Crystal record: Y2AlCoIr2 (C2/m)

Y2AlCoIr2 was derived from Y2FeCo3 (R-3m; itself a constructed crystal) by replacing Fe by Al, then replacing 66.7% of the Co by Ir in an ordered pattern.

How was it computed?
We optimised the atoms and lattice with plane-wave r2SCAN in VASP, keeping the symmetry. For comparison we relaxed it with PBEsol (VASP) and the machine-learned potential MACE-MPA-0.

Computing times, on virtual CPUs of a shared Intel Xeon server
Method | k-points | One run
r2SCAN (VASP) | 9×9×9 | 4.7 min on 16 CPUs
PBEsol (VASP) | 9×9×9 | 2.4 min on 4 CPUs
MACE-MPA-0 | n/a | under 1 s on 1 CPU
One run is the wall time to compute the 6-atom cell from scratch, at fixed geometry with those k-points, plus any analysis of its bands, orbitals and charges, which differs between methods.

The properties listed below are for a state with no moment on Co. Optical values are for the mean permittivity over polarisations, from direct transitions, broadened by 0.1 eV or more, and lack excitons, local fields and phonons. They have a k-mesh of their own (14×14×14), which can leave them a few per cent off. Free electrons have Gaussian fillings of 0.2 eV here, and an assumed damping of 0.1 eV. In tests on known metals, the reflectance of orange or red light was typically 5 points off, but up to 30 in coloured ones such as copper and gold. In tests on known crystals, the index and extinction at 193 nm were typically 0.1 off, and at times 0.6. The density of states is a broadened average over interpolated bands, and can be 20% or more from the value at the Fermi level itself.

Where are the atoms?
{"space_group": "C2/m (No. 12)", "abc_angstrom": [8.556, 5.588, 5.015], "angles": [90, 120.72, 90], "sites": [["Al", "2a", 0, 0, 0], ["Co", "2c", 0, 0, 0.5], ["Ir", "4e", 0.25, 0.25, 0], ["Y", "4i", 0.3711, 0, 0.6246]]}

What is known of its stability?
At 0 K, MACE-MPA-0 finds no imaginary vibration in a supercell of 48 atoms. Its r2SCAN energy of mixing from Y2AlCo3 and Y2AlIr3 in the R-3m structure is −29 meV/atom.

What does the calculation predict?
Property | r2SCAN | PBEsol | MACE-MPA-0
Formation energy (eV/atom) | −0.759 | −0.731 | −0.730
Volume per atom (Å³) | 17.17 | 16.80 | 17.60
Reflectance at 589 nm (%) | 57.9 | 59.2 | n/a
Refractive index at 589 nm | 3.04 | 3.15 | n/a
Extinction coefficient at 193 nm | 1.88 | 1.77 | n/a
Bulk modulus (GPa) | n/a | n/a | 137
Density of states within 0.4 eV of E_F (states/eV per atom) | 0.79 | 0.87 | n/a

It has no band gap in r2SCAN, and the states at the Fermi level are mainly Co d and Ir d.